Relaxed structures: TiSi2

In TiSi2, one Ti atom in 9 was replaced by Mg, Pb or Bi. All runs used one cell of 27 atoms, in which the atoms and the lattice relaxed.

Mg substituting for Ti in TiSi2 (P3212), 1 in 9, relaxed in r2SCAN:
27
Lattice="-2.3698 4.1016 -6.593 4.7218 0 -6.5866 -2.3698 -4.1016 -6.593" pbc="T T T"
Si -1.091 -0.657 -15.476
Si 1.151 0.681 -15.354
Ti 1.166 -2.065 -15.344
Si 2.297 -2.721 -13.162
Si 0.061 -1.373 -13.164
Mg -2.376 0 -13.184
Ti 2.351 0.008 -13.175
Si 0.043 1.381 -13.199
Si 2.279 2.729 -13.197
Si 1.189 -3.42 -11.007
Ti -1.187 -2.029 -10.998
Si 1.15 -0.674 -10.975
Ti 1.174 2.037 -11.017
Si -3.661 -0.657 -10.892
Si -1.092 0.661 -10.895
Si -1.289 -3.441 -8.88
Ti 1.175 -2.062 -8.806
Si -1.159 -0.692 -8.766
Si 3.56 -0.674 -8.793
Si 1.132 0.669 -8.789
Ti -1.194 2.073 -8.777
Si -0.006 -1.241 -6.591
Ti 2.359 0.008 -6.594
Si -0.006 1.236 -6.591
Ti -1.187 -2.062 -4.376
Si 1.147 -0.692 -4.415
Si -1.144 0.669 -4.392

Mg substituting for Ti in TiSi2 (P3212), 1 in 9, relaxed in PBEsol:
27
Lattice="-2.3568 4.0837 -6.5765 4.6969 0 -6.5705 -2.3568 -4.0837 -6.5765" pbc="T T T"
Si -1.097 -0.661 -15.435
Ti 1.161 -2.056 -15.306
Si 1.15 0.681 -15.316
Mg -2.362 -0.001 -13.151
Si 0.039 1.382 -13.162
Si 2.273 2.71 -13.16
Si 2.291 -2.702 -13.134
Si 0.056 -1.374 -13.137
Ti 2.339 0.007 -13.141
Si 1.179 -3.403 -10.98
Ti -1.181 -2.019 -10.971
Ti 1.169 2.028 -10.99
Si -3.627 -0.661 -10.867
Si 1.149 -0.673 -10.948
Si -1.1 0.664 -10.867
Si -1.268 -3.42 -8.858
Ti 1.17 -2.052 -8.783
Si 3.537 -0.673 -8.771
Si 1.134 0.673 -8.769
Ti -1.187 2.065 -8.754
Si -1.161 -0.695 -8.746
Si -0.006 -1.244 -6.575
Ti 2.347 0.007 -6.579
Si -0.006 1.24 -6.575
Ti -1.181 -2.052 -4.366
Si 1.15 -0.695 -4.403
Si -1.146 0.673 -4.38

Mg substituting for Ti in TiSi2 (P3212), 1 in 9, relaxed in HSE06:
27
Lattice="-2.3648 4.0949 -6.5704 4.7133 0 -6.5645 -2.3648 -4.0949 -6.5704" pbc="T T T"
Si -1.089 -0.659 -15.428
Ti 1.164 -2.063 -15.286
Si 1.153 0.682 -15.3
Si 0.038 1.385 -13.156
Si 2.278 2.721 -13.154
Si 2.3 -2.71 -13.116
Si 0.059 -1.374 -13.118
Mg -2.37 0.001 -13.139
Ti 2.345 0.012 -13.132
Si 1.184 -3.413 -10.972
Ti -1.181 -2.024 -10.961
Ti 1.174 2.032 -10.986
Si 1.154 -0.674 -10.938
Si -1.088 0.662 -10.853
Si -3.652 -0.659 -10.85
Si -1.288 -3.433 -8.854
Ti 1.171 -2.061 -8.781
Si 3.548 -0.674 -8.763
Si 1.133 0.668 -8.759
Si -1.159 -0.695 -8.734
Ti -1.195 2.071 -8.747
Si -0.005 -1.24 -6.568
Ti 2.357 0.012 -6.569
Si -0.005 1.236 -6.568
Ti -1.182 -2.061 -4.356
Si 1.148 -0.695 -4.403
Si -1.144 0.668 -4.378

Pb substituting for Ti in TiSi2 (P3212), 1 in 9, relaxed in r2SCAN:
27
Lattice="-2.385 4.1415 -6.6425 4.7889 0 -6.6492 -2.385 -4.1415 -6.6425" pbc="T T T"
Si -0.976 -0.656 -15.705
Ti 1.203 -2.1 -15.458
Si 1.218 0.723 -15.461
Si 0.157 -1.427 -13.254
Pb -2.379 0.025 -13.287
Si 0.149 1.441 -13.343
Si 2.26 2.715 -13.328
Si 2.267 -2.701 -13.238
Si 1.199 -3.419 -11.12
Ti -1.191 -2.015 -11.115
Si 1.192 -0.695 -11.07
Ti 1.213 2.042 -11.123
Si -3.782 -0.656 -10.87
Si -0.979 0.66 -10.829
Si -1.394 -3.481 -9.103
Ti 1.199 -2.092 -8.88
Si 3.609 -0.695 -8.869
Si 1.158 0.679 -8.866
Si -1.175 -0.756 -8.808
Ti -1.181 2.127 -8.817
Ti 2.392 0.006 -6.657
Si 0.006 -1.172 -6.645
Ti -2.379 0.006 -6.632
Si 0.006 1.186 -6.645
Si 1.188 -0.756 -4.481
Ti -1.187 -2.092 -4.41
Si -1.145 0.679 -4.423

Pb substituting for Ti in TiSi2 (P3212), 1 in 9, relaxed in PBEsol:
27
Lattice="-2.3715 4.1192 -6.628 4.7512 0 -6.631 -2.3715 -4.1192 -6.628" pbc="T T T"
Si -0.999 -0.663 -15.659
Ti 1.188 -2.089 -15.421
Si 1.205 0.718 -15.425
Pb -2.369 0.018 -13.257
Si 0.127 1.432 -13.3
Si 2.247 2.699 -13.287
Si 2.259 -2.687 -13.217
Si 0.138 -1.421 -13.23
Si 1.18 -3.402 -11.092
Ti -1.191 -2.003 -11.088
Ti 1.197 2.03 -11.096
Si 1.182 -0.69 -11.039
Si -3.738 -0.663 -10.855
Si -1.006 0.666 -10.818
Si -1.36 -3.453 -9.068
Ti 1.185 -2.081 -8.858
Si -1.178 -0.75 -8.792
Si 3.575 -0.69 -8.849
Si 1.153 0.682 -8.845
Ti -1.175 2.116 -8.798
Si 0.003 -1.177 -6.629
Ti -2.368 0.005 -6.616
Ti 2.373 0.005 -6.642
Si 0.003 1.188 -6.629
Si 1.183 -0.75 -4.466
Ti -1.18 -2.081 -4.4
Si -1.148 0.682 -4.413

Pb substituting for Ti in TiSi2 (P3212), 1 in 9, relaxed in HSE06:
27
Lattice="-2.3748 4.1321 -6.6121 4.7722 0 -6.6202 -2.3748 -4.1321 -6.6121" pbc="T T T"
Si -0.98 -0.661 -15.629
Ti 1.2 -2.094 -15.385
Si 1.218 0.719 -15.392
Si 0.142 1.433 -13.278
Si 2.264 2.713 -13.265
Si 2.271 -2.699 -13.184
Si 0.148 -1.419 -13.197
Pb -2.367 0.027 -13.227
Si 1.195 -3.413 -11.07
Ti -1.183 -2.008 -11.065
Ti 1.212 2.038 -11.077
Si 1.193 -0.694 -11.019
Si -3.755 -0.661 -10.825
Si -0.98 0.666 -10.787
Si -1.38 -3.466 -9.055
Ti 1.195 -2.092 -8.842
Si -1.174 -0.754 -8.77
Si 3.594 -0.694 -8.83
Si 1.159 0.677 -8.825
Ti -1.177 2.124 -8.776
Si 0.008 -1.171 -6.615
Ti -2.371 0.006 -6.604
Ti 2.386 0.006 -6.626
Si 0.008 1.189 -6.615
Si 1.189 -0.754 -4.46
Ti -1.18 -2.092 -4.387
Si -1.144 0.677 -4.405

Bi substituting for Ti in TiSi2 (P3212), 1 in 9, relaxed in r2SCAN:
27
Lattice="-2.3936 4.1506 -6.6743 4.7763 0 -6.6704 -2.3936 -4.1506 -6.6743" pbc="T T T"
Si -1.011 -0.66 -15.788
Ti 1.178 -2.11 -15.519
Si 1.188 0.726 -15.522
Si 0.129 1.458 -13.404
Si 2.232 2.711 -13.394
Si 2.247 -2.692 -13.287
Si 0.144 -1.44 -13.297
Bi -2.397 0.019 -13.347
Ti 2.383 0.01 -13.335
Si 1.187 -3.425 -11.168
Ti -1.206 -2.027 -11.151
Ti 1.197 2.041 -11.171
Si 1.171 -0.689 -11.112
Si -3.783 -0.66 -10.906
Si -1.009 0.655 -10.875
Si -1.392 -3.496 -9.146
Ti 1.183 -2.093 -8.928
Si 3.598 -0.689 -8.905
Si 1.145 0.677 -8.901
Ti -1.195 2.123 -8.869
Si -1.187 -0.75 -8.849
Si -0.004 -1.166 -6.673
Ti 2.386 0.01 -6.682
Si -0.004 1.184 -6.673
Si 1.18 -0.75 -4.497
Ti -1.19 -2.093 -4.418
Si -1.153 0.677 -4.445

Bi substituting for Ti in TiSi2 (P3212), 1 in 9, relaxed in PBEsol:
27
Lattice="-2.3797 4.1284 -6.6564 4.7411 0 -6.6498 -2.3797 -4.1284 -6.6564" pbc="T T T"
Si -1.032 -0.669 -15.732
Ti 1.166 -2.099 -15.477
Si 1.178 0.719 -15.48
Si 0.11 1.451 -13.354
Si 2.239 -2.677 -13.261
Si 0.126 -1.433 -13.27
Bi -2.386 0.017 -13.311
Ti 2.359 0.009 -13.295
Si 2.223 2.695 -13.345
Si 1.171 -3.409 -11.134
Ti -1.203 -2.018 -11.119
Si 1.164 -0.686 -11.078
Ti 1.183 2.03 -11.138
Si -3.74 -0.669 -10.889
Si -1.031 0.661 -10.859
Si -1.361 -3.467 -9.105
Ti 1.171 -2.082 -8.902
Si 3.565 -0.686 -8.88
Si 1.143 0.679 -8.876
Si -1.189 -0.745 -8.828
Ti -1.189 2.111 -8.845
Si -0.006 -1.169 -6.654
Ti 2.369 0.009 -6.664
Si -0.006 1.19 -6.654
Si 1.177 -0.745 -4.481
Ti -1.183 -2.082 -4.406
Si -1.155 0.679 -4.432

Bi substituting for Ti in TiSi2 (P3212), 1 in 9, relaxed in HSE06:
27
Lattice="-2.3854 4.1398 -6.6518 4.754 0 -6.6458 -2.3854 -4.1398 -6.6518" pbc="T T T"
Si -1.024 -0.665 -15.731
Ti 1.168 -2.105 -15.461
Si 1.179 0.722 -15.467
Si 0.131 -1.431 -13.253
Bi -2.391 0.02 -13.302
Ti 2.366 0.011 -13.288
Si 0.114 1.451 -13.35
Si 2.227 2.709 -13.344
Si 2.244 -2.689 -13.247
Si 1.178 -3.418 -11.13
Ti -1.203 -2.021 -11.11
Si 1.166 -0.687 -11.072
Ti 1.19 2.035 -11.136
Si -3.758 -0.665 -10.872
Si -1.02 0.659 -10.843
Si -1.377 -3.481 -9.108
Ti 1.173 -2.092 -8.9
Si 3.577 -0.687 -8.874
Si 1.142 0.674 -8.868
Si -1.188 -0.746 -8.819
Ti -1.194 2.119 -8.841
Ti 2.376 0.011 -6.657
Si -0.006 -1.165 -6.65
Si -0.006 1.186 -6.65
Si 1.177 -0.746 -4.481
Ti -1.184 -2.092 -4.399
Si -1.153 0.674 -4.431
